Relaxed structures from a DFT study of an O vacancy holding one H in amorphous In-Ga-Zn oxide (In:Ga:Zn = 2:1:1)

They can include metastable forms and reference structures, such as a clean host or a free molecule. Learned potentials proposed many of the starting structures, and made any amorphous part.

A periodic cell (Ga18HIn36O98Zn18, charge -1), relaxed in HSE06:
171
Lattice="13.0015 0 0 0 13.0015 0 0 0 13.0015" pbc="T T T"
O 3.232 1.743 0.021
O 12.071 6.358 0.046
O 0.511 0.488 0.074
Zn 7.269 2.864 0.177
In 2.703 3.68 0.185
O 0.713 4.197 0.301
O 7.78 6.324 0.439
Ga 2.148 12.605 0.427
In 9.576 12.679 0.479
O 6.621 0.995 0.599
In 1.085 6.451 0.578
O 9.747 8.523 0.645
O 11.288 11.472 0.585
Ga 7.917 8.175 0.682
In 3.829 8.646 0.711
O 4.412 10.641 0.78
O 5.715 4.013 0.874
Ga 9.178 5.241 0.95
O 3.129 5.577 0.928
Zn 4.742 1.381 1.127
O 5.377 7.39 1.057
O 1.907 8.287 1.217
O 11.398 3.571 1.361
O 1.156 11.285 1.444
Ga 10.012 2.439 1.516
O 8.5 3.61 1.666
O 12.2 8.658 1.82
In 12.519 12.675 1.848
O 3.287 0.018 1.865
Ga 0.809 9.53 1.957
In 10.54 9.913 2.043
O 8.964 11.403 2.028
O 10.569 0.762 2.121
O 2.413 3.285 2.312
In 0.207 3.558 2.396
O 10.006 5.915 2.429
O 7.326 8.803 2.362
Zn 6.899 0.704 2.627
O 0.992 5.69 2.678
Zn 7.311 10.684 2.706
O 0.379 1.374 2.836
Ga 2.877 5.066 2.774
In 4.179 11.315 2.766
Zn 2.411 1.437 2.944
O 5.483 2.063 2.85
In 6.148 4.06 2.925
Zn 11.293 7.28 2.854
In 5.665 7.621 3.134
O 4.159 9.111 3.155
O 6.076 12.012 3.218
O 4.618 5.62 3.438
O 11.598 11.349 3.426
O 7.348 5.577 3.717
O 8.342 1.032 3.847
O 10.058 8.652 3.798
O 0.969 9.514 3.802
In 9.752 12.415 3.835
Ga 9.155 5.257 3.898
O 9.919 3.654 4.38
O 3.196 1.149 4.623
Zn 5.013 1.681 4.738
O 12.89 3.446 4.666
O 2.432 4.689 4.662
In 0.931 6.293 4.705
O 11.894 6.525 4.71
Zn 8.344 9.121 4.657
O 8.279 11.095 4.667
O 3.433 11.344 4.7
In 12.7 1.204 4.846
Ga 12.893 10.652 4.798
In 2.796 9.367 4.899
O 0.686 12.324 4.864
Ga 9.325 2.04 5.047
O 10.722 0.815 5.146
O 5.866 3.527 5.08
O 6.556 8.035 5.073
O 2.513 7.368 5.314
Zn 11.43 4.553 5.357
In 4.331 4.889 5.494
Zn 6.746 11.929 5.507
Ga 2.43 12.726 5.485
O 9.367 6.148 5.557
Zn 7.368 6.358 5.611
In 10.69 7.994 5.81
O 5.827 0.49 6.014
O 11.82 9.773 6.034
O 1.17 1.445 6.269
In 1.449 3.526 6.295
O 8.858 8.75 6.547
O 1.429 10.202 6.478
O 8.601 2.29 6.682
Zn 6.953 3.318 6.672
O 3.533 3.388 6.759
O 0.973 5.678 6.796
O 3.888 9.041 6.761
In 5.899 8.861 6.921
O 4.761 6.192 7.038
O 7.383 5.236 7.222
O 6.788 10.696 7.161
O 11.269 4.529 7.296
In 2.835 7.006 7.349
O 2.971 12.624 7.36
In 4.933 0.719 7.835
In 9.395 5.483 7.765
In 8.976 10.331 7.812
O 10.722 7.112 7.949
In 12.842 10.227 7.89
In 2.937 10.55 7.937
O 9.453 12.293 8.144
O 12.624 12.424 8.067
In 1.241 0.811 8.259
O 6.394 2.337 8.254
O 0.485 2.886 8.308
In 12.607 6.036 8.301
In 8.256 1.04 8.355
Ga 3.746 3.61 8.547
O 2.552 5.01 8.811
In 6.096 5.942 8.8
O 6.063 8.001 8.83
O 10.907 9.953 8.786
O 3.455 1.787 8.92
O 6.49 12.814 8.913
In 11.468 3.228 9.001
O 12.952 7.993 8.995
Ga 11.07 12.714 8.975
O 10.412 1.465 9.08
O 4.599 10.373 9.142
O 2.918 7.697 9.275
O 1.413 10.368 9.327
Ga 6.29 11.04 9.267
O 9.567 4.172 9.425
O 5.19 4.241 9.488
Ga 11.094 8.241 9.51
O 7.849 10.022 9.589
O 8.007 6.336 9.826
Zn 1.213 3.789 9.891
O 12.524 4.83 10.05
Zn 4.52 8.567 10.026
Ga 6.388 2.864 10.114
O 1.256 1.143 10.342
Zn 7.477 8.141 10.309
O 7.963 1.694 10.368
In 3.141 5.894 10.613
In 1.371 8.7 10.585
Ga 8.669 4.929 10.835
O 11.611 12.628 10.805
In 3.273 1.363 11.001
Zn 9.814 1.787 11.043
O 5.065 6.536 11.045
O 5.341 1.671 11.059
O 2.74 3.764 11.095
O 5.867 11.429 11.193
O 11.747 2.477 11.281
Ga 12.808 0.925 11.437
Zn 8.559 10.36 11.45
In 6.788 0.246 11.549
O 7.159 4.035 11.47
H 10.197 10.131 11.466
O 1.679 6.881 11.612
O 3.575 9.254 11.631
Zn 11.729 10.914 11.73
O 12.783 9.333 11.804
O 8.533 12.216 11.828
O 3.046 12.323 11.838
Ga 4.281 10.96 11.935
In 11.162 7.963 12.147
O 7.415 8.891 12.074
In 11.914 4.388 12.29
O 9.836 4.89 12.254
In 5.813 5.764 12.816
O 9.337 1.722 12.925

A periodic cell (Ga18HIn36O98Zn18, charge +1), relaxed in r2SCAN:
171
Lattice="13.0015 0 0 0 13.0015 0 0 0 13.0015" pbc="T T T"
O 0.489 0.441 0.029
O 3.179 1.666 0.048
O 9.17 1.781 0.023
O 12.03 6.348 0.046
In 2.709 3.647 0.201
O 0.703 4.167 0.302
O 7.862 6.329 0.334
Zn 7.308 2.682 0.436
Ga 2.171 12.644 0.399
O 9.609 8.771 0.454
O 11.233 11.466 0.51
In 9.517 12.698 0.455
O 6.562 0.854 0.635
In 1.097 6.412 0.554
Ga 7.84 8.162 0.655
In 3.869 8.625 0.749
O 5.869 3.991 0.756
O 4.441 10.65 0.751
Ga 9.195 5.215 0.941
O 3.137 5.559 0.928
O 5.443 7.328 1.005
Zn 4.708 1.308 1.15
O 1.904 8.268 1.2
O 11.371 3.588 1.408
O 1.127 11.275 1.399
Ga 9.994 2.453 1.616
O 12.12 8.672 1.659
O 8.502 3.653 1.814
In 12.497 12.679 1.805
Ga 0.777 9.513 1.886
O 3.272 12.993 1.879
In 10.443 9.94 2.013
O 8.891 11.454 2.027
O 10.565 0.749 2.105
O 2.396 3.262 2.319
In 0.194 3.539 2.424
O 9.978 6.007 2.394
O 7.351 8.798 2.353
O 0.949 5.696 2.649
Zn 6.852 0.677 2.694
Zn 7.275 10.66 2.743
In 4.186 11.305 2.747
O 5.486 2.099 2.833
Ga 2.847 5.064 2.767
Zn 11.329 7.303 2.849
O 0.394 1.302 2.873
In 6.147 4.098 2.89
Zn 2.42 1.431 2.962
In 5.708 7.556 3.114
O 4.209 9.097 3.056
O 6.067 11.995 3.322
O 4.605 5.587 3.4
O 11.55 11.361 3.368
O 7.321 5.656 3.692
O 8.327 1.103 3.846
O 10.106 8.7 3.798
O 0.876 9.43 3.767
In 9.703 12.454 3.837
Ga 9.136 5.297 3.855
O 9.923 3.706 4.357
O 3.306 1.087 4.571
O 2.355 4.686 4.628
O 3.32 11.321 4.642
O 12.85 3.38 4.671
In 0.96 6.422 4.651
O 11.893 6.562 4.665
Zn 8.378 9.111 4.65
Ga 12.747 10.612 4.659
O 8.284 11.089 4.688
Zn 5.051 1.777 4.769
In 2.825 9.342 4.8
In 12.692 1.112 4.886
O 2.752 7.308 5.045
O 6.633 8.04 5.032
O 0.646 12.171 5.048
Ga 9.322 2.102 5.062
O 5.86 3.618 5.108
O 10.687 0.826 5.161
Zn 11.458 4.598 5.292
In 4.239 4.973 5.487
O 9.342 6.192 5.539
Zn 6.757 11.967 5.494
Ga 2.435 12.759 5.479
Zn 7.328 6.328 5.622
In 10.724 8.018 5.844
O 5.892 0.552 6.029
O 11.853 9.811 6.059
O 1.282 1.373 6.19
In 1.386 3.536 6.237
O 8.852 8.784 6.591
O 4.11 9.164 6.63
O 8.644 2.421 6.713
O 3.472 3.376 6.694
Zn 6.96 3.406 6.682
O 1.026 5.918 6.747
O 1.593 9.413 6.754
In 6.092 8.857 6.902
O 4.604 6.277 7.036
O 11.341 4.62 7.231
In 2.727 7.401 7.189
O 6.822 10.782 7.219
O 7.362 5.348 7.333
O 2.985 12.526 7.335
In 9.463 5.569 7.666
In 4.945 0.768 7.822
In 12.943 10.2 7.899
In 9.041 10.373 7.866
O 10.817 7.188 7.974
In 3.054 10.485 7.963
O 9.449 12.355 8.139
O 12.644 12.413 8.051
In 1.254 0.787 8.226
O 0.396 2.826 8.152
O 6.405 2.409 8.255
In 8.287 1.144 8.395
In 12.749 6.05 8.368
Ga 3.51 3.577 8.484
In 5.818 5.931 8.733
O 2.221 4.854 8.849
O 6.236 7.933 8.805
O 3.374 1.721 8.871
In 11.408 3.239 8.855
O 10.982 10.062 8.853
Ga 11.083 12.695 8.981
O 6.477 12.903 9.029
O 10.407 1.467 9.147
O 0.009 8.032 9.119
Ga 6.323 11.082 9.143
O 2.978 7.681 9.235
O 4.677 10.299 9.246
O 9.525 4.227 9.303
O 4.927 4.233 9.416
O 1.488 10.473 9.368
Ga 11.194 8.345 9.56
O 7.863 10.107 9.655
Zn 1.095 3.557 9.958
Ga 6.31 3.018 10.063
O 12.464 4.734 10.05
O 8.68 6.729 10.147
Zn 4.587 8.478 10.098
O 1.185 1.377 10.329
Zn 7.467 8.264 10.283
O 7.951 1.889 10.431
H 9.544 7.141 10.394
In 3.043 5.816 10.522
In 1.51 8.753 10.612
Ga 8.751 4.94 10.789
O 11.672 12.613 10.799
O 4.995 6.575 10.914
In 3.265 1.418 10.995
O 7.003 4.512 11.017
O 5.325 1.822 11.081
Zn 9.77 1.934 11.125
O 2.731 3.703 11.126
O 5.912 11.456 11.27
Ga 12.771 0.99 11.437
O 11.648 2.455 11.393
In 6.768 0.364 11.469
O 1.647 6.865 11.58
O 3.546 9.247 11.643
Zn 7.724 10.547 11.695
Zn 12.165 11.103 11.823
O 8.534 12.221 11.753
O 3.029 12.332 11.774
O 12.898 9.418 11.856
Ga 4.264 10.962 11.912
O 7.104 8.827 12.097
In 11.912 4.378 12.287
O 9.791 4.664 12.264
In 11.287 8.106 12.319
In 5.893 5.755 12.651

A periodic cell (Ga18HIn36O98Zn18, charge +1), relaxed in HSE06:
171
Lattice="13.0015 0 0 0 13.0015 0 0 0 13.0015" pbc="T T T"
O 0.488 0.466 0.026
O 3.202 1.713 0.039
O 12.084 6.374 0.031
Zn 7.217 2.898 0.197
In 2.719 3.678 0.208
O 0.722 4.194 0.302
O 7.796 6.323 0.418
Ga 2.163 12.652 0.408
In 9.56 12.668 0.428
O 9.627 8.726 0.487
O 11.261 11.454 0.513
O 6.609 1.019 0.575
In 1.114 6.436 0.569
Ga 7.852 8.16 0.688
O 5.713 4.062 0.84
In 3.826 8.688 0.759
O 4.396 10.689 0.762
O 3.121 5.582 0.947
Ga 9.178 5.229 0.951
Zn 4.73 1.369 1.136
O 5.366 7.389 1.056
O 1.884 8.303 1.21
O 11.404 3.561 1.375
O 1.11 11.3 1.393
Ga 10.01 2.433 1.473
O 8.501 3.6 1.642
O 12.125 8.682 1.7
In 12.489 12.701 1.8
O 3.27 0.027 1.867
Ga 0.763 9.543 1.909
In 10.46 9.933 2.017
O 8.921 11.44 2.001
O 10.556 0.751 2.085
O 2.39 3.287 2.324
In 0.199 3.551 2.418
O 9.992 5.973 2.408
O 7.325 8.812 2.366
Zn 6.891 0.743 2.617
O 0.951 5.698 2.671
Zn 7.283 10.694 2.716
O 5.482 2.105 2.844
Ga 2.842 5.082 2.782
In 4.18 11.356 2.76
O 0.379 1.318 2.872
In 6.106 4.103 2.92
Zn 11.323 7.301 2.867
Zn 2.411 1.448 2.955
In 5.651 7.623 3.137
O 4.181 9.155 3.085
O 6.07 12.049 3.228
O 4.595 5.625 3.435
O 11.542 11.374 3.366
O 7.353 5.581 3.707
O 10.104 8.694 3.799
O 0.878 9.503 3.776
In 9.704 12.464 3.801
O 8.32 1.08 3.855
Ga 9.163 5.288 3.882
O 9.931 3.698 4.375
O 3.252 1.121 4.592
O 8.265 11.101 4.637
O 3.308 11.35 4.647
O 12.878 3.394 4.69
O 2.359 4.69 4.656
In 0.948 6.38 4.683
O 11.895 6.559 4.697
Zn 8.38 9.127 4.651
Ga 12.727 10.646 4.674
Zn 5.03 1.746 4.754
In 2.789 9.378 4.811
In 12.695 1.14 4.879
Ga 9.332 2.085 5.04
O 6.622 8.029 5.04
O 10.7 0.821 5.131
O 5.833 3.607 5.115
O 2.679 7.352 5.062
O 0.628 12.202 5.059
Zn 11.463 4.571 5.325
In 4.236 4.952 5.495
Zn 6.77 11.978 5.476
Ga 2.414 12.773 5.492
O 9.353 6.183 5.559
Zn 7.344 6.318 5.597
In 10.72 8.019 5.842
O 5.841 0.514 6.017
O 11.863 9.799 6.063
O 1.248 1.388 6.223
In 1.417 3.526 6.275
O 8.884 8.805 6.571
O 4.078 9.183 6.627
O 8.623 2.367 6.683
O 3.495 3.387 6.728
Zn 6.954 3.37 6.672
O 1.022 5.907 6.787
O 1.583 9.433 6.779
In 6.043 8.863 6.883
O 4.591 6.31 6.984
In 2.705 7.417 7.187
O 6.837 10.743 7.198
O 11.32 4.598 7.266
O 7.362 5.33 7.316
O 2.959 12.535 7.35
In 9.45 5.527 7.681
In 4.949 0.741 7.826
In 12.929 10.18 7.915
In 9.04 10.346 7.888
O 10.769 7.165 7.996
In 3.029 10.499 7.974
O 12.67 12.391 8.074
In 1.253 0.795 8.238
O 6.413 2.361 8.239
O 0.432 2.853 8.188
O 9.464 12.323 8.151
In 8.288 1.09 8.346
In 12.695 6.073 8.347
Ga 3.623 3.567 8.521
In 5.793 5.953 8.638
O 6.201 7.933 8.784
O 3.427 1.728 8.887
In 11.448 3.255 8.921
O 2.368 4.863 8.853
O 10.97 10.034 8.855
Ga 11.103 12.697 8.963
O 6.479 12.857 8.97
O 10.445 1.467 9.08
O 12.979 8.028 9.112
Ga 6.322 11.055 9.113
O 2.976 7.678 9.23
O 4.67 10.3 9.217
O 9.518 4.211 9.342
O 5.089 4.23 9.418
O 1.478 10.444 9.38
Ga 11.162 8.325 9.572
O 7.837 10.061 9.647
Zn 1.157 3.623 9.929
O 12.512 4.791 10.033
Ga 6.367 2.928 10.065
Zn 4.559 8.493 10.094
O 8.548 6.622 10.19
O 1.23 1.344 10.32
Zn 7.414 8.222 10.299
O 7.981 1.769 10.357
H 9.419 7.02 10.396
In 3.071 5.842 10.543
In 1.48 8.74 10.609
O 11.668 12.651 10.799
Ga 8.73 4.844 10.855
O 5.042 6.535 10.942
In 3.281 1.419 11.004
O 5.343 1.747 11.045
Zn 9.837 1.813 11.029
O 2.766 3.731 11.134
O 11.719 2.513 11.288
O 5.899 11.457 11.269
Ga 12.803 1.016 11.421
O 7.116 4.149 11.375
In 6.803 0.335 11.495
O 1.701 6.896 11.603
O 3.554 9.267 11.644
Zn 7.685 10.511 11.682
O 12.841 9.402 11.806
Zn 12.157 11.111 11.81
O 8.521 12.159 11.782
O 3.025 12.352 11.79
Ga 4.253 10.984 11.919
O 7.111 8.79 12.122
In 11.939 4.399 12.293
O 9.856 4.797 12.28
In 11.257 8.075 12.294
In 5.807 5.811 12.764
O 9.324 1.696 12.893

A periodic cell (Ga18HIn36O98Zn18, charge +1), relaxed in r2SCAN:
171
Lattice="13.0015 0 0 0 13.0015 0 0 0 13.0015" pbc="T T T"
O 3.17 1.716 0.031
Zn 7.224 2.856 0.142
O 12.064 6.361 0.137
In 2.817 3.72 0.2
O 0.767 4.197 0.27
O 7.795 6.307 0.404
Ga 2.146 12.615 0.408
In 9.545 12.674 0.469
O 6.647 0.97 0.57
In 1.118 6.431 0.564
O 11.241 11.43 0.637
Ga 7.728 8.146 0.723
O 9.507 8.762 0.672
O 5.612 3.994 0.787
In 3.833 8.628 0.772
O 4.444 10.633 0.772
Ga 9.193 5.214 0.868
O 3.135 5.659 0.948
O 5.458 7.393 1.022
Zn 4.745 1.328 1.074
O 1.837 8.341 1.124
O 11.396 3.589 1.311
O 1.104 11.261 1.424
Ga 10.018 2.442 1.494
O 8.48 3.605 1.605
O 12.075 8.696 1.66
O 3.269 0.003 1.851
In 12.491 12.662 1.926
Ga 0.746 9.521 1.962
O 8.873 11.507 2.083
O 10.549 0.774 2.157
In 10.403 9.969 2.165
O 2.444 3.324 2.319
O 9.981 5.966 2.338
In 0.213 3.571 2.36
O 7.268 8.826 2.424
Zn 6.922 0.72 2.612
O 0.973 5.727 2.688
O 0.402 1.383 2.787
O 5.469 2.045 2.791
Ga 2.839 5.109 2.805
Zn 11.3 7.268 2.826
Zn 7.258 10.693 2.754
In 4.182 11.319 2.754
Zn 2.436 1.465 2.913
In 6.092 4.06 2.853
In 5.645 7.571 3.145
O 4.117 9.079 3.092
O 6.064 12.051 3.287
O 4.579 5.621 3.434
O 11.535 11.333 3.486
O 7.291 5.612 3.629
Ga 9.108 5.27 3.782
O 10.007 8.616 3.8
O 0.841 9.398 3.805
In 9.704 12.474 3.905
O 8.27 1.078 3.953
O 9.951 3.686 4.233
O 3.228 1.136 4.577
O 12.911 3.424 4.633
O 11.867 6.531 4.646
Zn 5.032 1.672 4.696
O 2.376 4.721 4.72
In 0.922 6.386 4.726
Zn 8.292 9.115 4.693
O 8.273 11.082 4.729
O 3.4 11.334 4.677
In 12.69 1.209 4.826
O 0.669 12.307 4.776
In 2.768 9.365 4.861
Ga 12.879 10.623 4.862
Ga 9.331 2.144 5.036
O 5.835 3.534 5.012
O 6.567 8.026 5.068
O 10.698 0.885 5.183
Zn 11.463 4.56 5.241
O 2.628 7.346 5.221
In 4.319 4.927 5.502
O 9.315 6.092 5.469
Zn 6.724 11.965 5.474
Ga 2.407 12.752 5.452
Zn 7.321 6.313 5.571
In 10.643 7.958 5.762
O 5.898 0.56 6.026
O 11.756 9.751 6.094
O 1.208 1.401 6.225
In 1.453 3.515 6.28
O 1.386 10.206 6.423
Zn 6.845 3.277 6.61
O 8.866 8.756 6.613
O 8.725 2.629 6.707
O 3.561 3.378 6.74
O 3.855 9.071 6.757
O 0.909 5.945 6.866
In 5.868 8.795 6.9
O 4.774 6.273 7.026
O 11.37 4.467 7.203
O 7.295 5.199 7.164
O 6.706 10.695 7.172
In 2.809 7.038 7.329
O 2.998 12.627 7.324
In 9.349 4.998 7.463
In 4.956 0.711 7.84
O 10.552 6.888 7.797
In 8.945 10.398 7.807
In 12.852 10.257 7.894
In 2.958 10.577 7.92
O 9.427 12.365 8.008
O 12.641 12.447 8.049
In 1.265 0.805 8.242
O 6.468 2.318 8.236
In 8.336 1.138 8.331
O 0.555 2.911 8.25
In 12.526 6.174 8.4
H 10.074 7.513 8.358
Ga 3.752 3.614 8.531
O 2.558 5.017 8.768
In 6.109 5.969 8.802
O 6.08 8.043 8.834
O 3.474 1.786 8.909
In 11.53 3.193 8.956
O 10.945 10.349 8.997
Ga 11.057 12.569 8.996
O 6.491 12.825 9.004
O 10.461 1.408 9.088
O 12.76 8.167 9.082
Ga 6.277 11.016 9.129
O 2.921 7.74 9.268
O 1.439 10.426 9.319
O 4.557 10.42 9.255
O 9.577 4.092 9.364
O 5.215 4.232 9.449
O 7.844 10.05 9.616
O 8.016 6.349 9.82
Zn 1.244 3.799 9.871
O 12.54 4.848 10.032
Ga 6.409 2.897 10.102
Zn 4.574 8.548 10.065
Zn 7.576 8.157 10.247
Ga 11.363 8.919 10.155
O 1.266 1.248 10.325
O 7.999 1.736 10.369
In 3.105 5.916 10.588
In 1.516 8.779 10.603
Ga 8.707 4.93 10.757
O 11.627 12.672 10.841
In 3.291 1.387 10.995
Zn 9.859 1.814 11.019
O 5.044 6.56 10.973
O 5.361 1.722 11.084
O 2.776 3.793 11.093
O 11.76 2.542 11.237
O 5.94 11.375 11.289
Ga 12.808 1.018 11.39
In 6.827 0.27 11.455
O 7.174 4.076 11.456
O 1.589 6.899 11.558
O 3.538 9.237 11.647
O 12.693 9.507 11.564
Zn 7.762 10.458 11.671
O 8.571 12.117 11.782
O 3.046 12.314 11.811
Ga 4.279 10.947 11.925
Zn 12.262 11.286 12.016
O 7.175 8.74 12.063
O 9.874 4.908 12.177
In 11.95 4.425 12.26
In 11.168 8.102 12.602
In 5.857 5.756 12.713
O 9.375 1.698 12.892
O 0.421 0.29 12.976

A periodic cell (Ga18HIn36O98Zn18, charge +1), relaxed in HSE06:
171
Lattice="13.0015 0 0 0 13.0015 0 0 0 13.0015" pbc="T T T"
O 3.175 1.71 0.019
Zn 7.195 2.884 0.151
In 2.745 3.686 0.194
O 12.089 6.352 0.162
O 0.736 4.195 0.276
Ga 2.142 12.634 0.401
In 9.573 12.649 0.435
O 7.739 6.298 0.458
O 6.624 0.997 0.559
In 1.137 6.423 0.562
O 11.261 11.425 0.598
Ga 7.756 8.14 0.736
O 9.537 8.7 0.696
O 5.648 4.022 0.836
In 3.805 8.669 0.758
O 4.398 10.657 0.768
Ga 9.147 5.21 0.908
O 3.14 5.6 0.933
Zn 4.729 1.345 1.096
O 5.376 7.414 1.057
O 1.84 8.33 1.142
O 11.396 3.572 1.324
O 1.087 11.272 1.38
Ga 10.023 2.417 1.452
O 8.498 3.569 1.585
O 12.086 8.695 1.647
O 3.25 0.009 1.855
Ga 0.744 9.534 1.939
In 12.49 12.678 1.895
O 8.906 11.478 2.042
O 10.562 0.753 2.112
In 10.433 9.963 2.134
O 2.417 3.307 2.313
In 0.201 3.579 2.373
O 9.971 5.934 2.371
O 7.241 8.826 2.406
Zn 6.911 0.721 2.597
O 0.992 5.709 2.678
Zn 7.284 10.702 2.74
O 0.373 1.394 2.801
O 5.469 2.056 2.806
Ga 2.855 5.084 2.791
Zn 11.29 7.261 2.803
In 4.172 11.334 2.759
Zn 2.406 1.456 2.932
In 6.094 4.06 2.894
O 4.099 9.107 3.11
In 5.611 7.62 3.155
O 6.054 12.045 3.237
O 4.59 5.631 3.445
O 11.55 11.345 3.447
O 7.323 5.558 3.671
Ga 9.136 5.267 3.847
O 10.017 8.637 3.778
O 0.858 9.465 3.776
In 9.719 12.466 3.848
O 8.306 1.063 3.878
O 9.926 3.683 4.34
O 3.203 1.142 4.594
O 11.882 6.544 4.638
Zn 5.017 1.661 4.702
O 12.893 3.46 4.659
O 2.396 4.713 4.697
In 0.921 6.324 4.714
Zn 8.311 9.133 4.718
O 8.263 11.094 4.669
O 3.39 11.34 4.671
In 12.692 1.232 4.83
Ga 12.883 10.661 4.829
O 0.665 12.339 4.799
In 2.744 9.379 4.861
Ga 9.323 2.087 5.036
O 5.83 3.521 5.044
O 10.713 0.854 5.138
O 6.568 8.029 5.077
Zn 11.433 4.565 5.323
O 2.535 7.381 5.263
In 4.314 4.89 5.499
O 9.336 6.15 5.51
Zn 6.731 11.95 5.477
Ga 2.405 12.746 5.46
Zn 7.328 6.307 5.561
In 10.691 8.002 5.711
O 5.849 0.515 6.017
O 11.795 9.777 6.067
O 1.18 1.44 6.241
In 1.433 3.543 6.301
O 1.4 10.241 6.424
Zn 6.902 3.275 6.625
O 8.935 8.789 6.602
O 8.641 2.394 6.69
O 3.857 9.068 6.737
O 3.52 3.393 6.755
O 0.932 5.83 6.847
In 5.856 8.803 6.898
O 4.758 6.238 7.008
O 7.331 5.203 7.173
O 6.749 10.662 7.153
O 11.302 4.569 7.274
In 2.817 7.024 7.32
O 2.98 12.639 7.331
In 9.35 5.298 7.639
In 4.939 0.729 7.83
O 10.662 7.031 7.802
In 12.862 10.272 7.88
In 9.008 10.354 7.876
In 2.965 10.583 7.897
O 9.454 12.318 8.118
O 12.646 12.447 8.075
In 1.255 0.834 8.239
O 6.413 2.324 8.242
In 8.286 1.075 8.33
O 0.5 2.919 8.262
H 10.297 7.78 8.281
In 12.594 6.14 8.4
Ga 3.738 3.614 8.539
O 2.54 5.004 8.801
In 6.095 5.946 8.776
O 6.08 8.003 8.811
O 3.458 1.788 8.908
O 6.484 12.812 8.94
In 11.494 3.242 8.963
O 10.971 10.141 8.956
Ga 11.08 12.677 8.994
O 10.45 1.458 9.069
O 12.875 8.083 9.114
Ga 6.29 11.011 9.074
O 4.585 10.394 9.191
O 2.95 7.702 9.254
O 1.457 10.389 9.285
O 9.571 4.135 9.39
O 5.196 4.244 9.455
O 7.822 10.021 9.613
O 8.044 6.327 9.759
Zn 1.22 3.782 9.889
Zn 4.576 8.546 10.044
Ga 6.392 2.882 10.092
O 12.532 4.855 10.051
Zn 7.555 8.12 10.25
Ga 11.479 8.826 10.174
O 1.256 1.255 10.322
O 7.978 1.7 10.346
In 3.128 5.891 10.596
In 1.554 8.756 10.58
Ga 8.683 4.93 10.791
O 11.634 12.686 10.829
In 3.282 1.39 10.988
Zn 9.836 1.826 10.996
O 5.048 6.544 11.012
O 5.348 1.695 11.056
O 2.764 3.778 11.103
O 11.745 2.558 11.248
O 5.912 11.4 11.271
Ga 12.801 1.042 11.398
O 7.172 4.045 11.44
In 6.818 0.278 11.487
O 12.757 9.507 11.537
O 1.659 6.906 11.583
O 3.551 9.258 11.627
Zn 7.705 10.452 11.646
O 8.527 12.102 11.806
O 3.029 12.326 11.801
Ga 4.263 10.97 11.922
Zn 12.27 11.266 11.975
O 7.205 8.712 12.07
O 9.85 4.966 12.211
In 11.918 4.428 12.288
In 11.158 8.049 12.579
In 5.779 5.789 12.794
O 9.397 1.658 12.865
O 0.429 0.344 12.984
